Relaxed crystal structures

Bi2TeO6 (Cmce), relaxed in r2SCAN+rVV10:
{"group": "Cmce", "cell": {"a": 5.37, "b": 16.5, "c": 5.38}, "sites": [["Bi", "8f", 0, 0.1724, 0.4888], ["Te", "4a", 0, 0, 0], ["O", "8e", 0.25, 0.2489, 0.25], ["O", "8e", 0.25, 0.4726, 0.25], ["O", "8f", 0, 0.1106, 0.0747]]}

Na3BiO4 (P2/c), relaxed in r2SCAN+rVV10:
{"group": "P2/c", "cell": {"a": 5.803, "b": 6.643, "c": 5.629, "beta": 109.77}, "sites": [["Na", "2e", 0, 0.1019, 0.25], ["Na", "2e", 0, 0.6295, 0.25], ["Na", "2f", 0.5, 0.8812, 0.25], ["Bi", "2f", 0.5, 0.3625, 0.25], ["O", "4g", 0.2643, 0.1526, 0.03], ["O", "4g", 0.2898, 0.3984, 0.5014]]}

K3BiO4 (P-1), relaxed in r2SCAN+rVV10:
{"group": "P-1", "cell": {"a": 6.4, "b": 6.585, "c": 7.557, "alpha": 101.66, "beta": 96.32, "gamma": 105.81}, "sites": [["K", "2i", 0.1521, 0.2731, 0.4585], ["K", "2i", 0.1718, 0.274, 0.9746], ["K", "2i", 0.3346, 0.7319, 0.8326], ["Bi", "2i", 0.3434, 0.8002, 0.3151], ["O", "2i", 0.0497, 0.5617, 0.2714], ["O", "2i", 0.2637, 0.9785, 0.1452], ["O", "2i", 0.3153, 0.9507, 0.5782], ["O", "2i", 0.4857, 0.4059, 0.7671]]}

Bi2MoO6 (Cmce), relaxed in r2SCAN+rVV10:
{"group": "Cmce", "cell": {"a": 5.357, "b": 16.431, "c": 5.383}, "sites": [["Bi", "8f", 0, 0.1721, 0.4794], ["Mo", "4a", 0, 0, 0], ["O", "8e", 0.25, 0.2508, 0.25], ["O", "8e", 0.25, 0.4816, 0.25], ["O", "8f", 0, 0.1113, 0.0731]]}
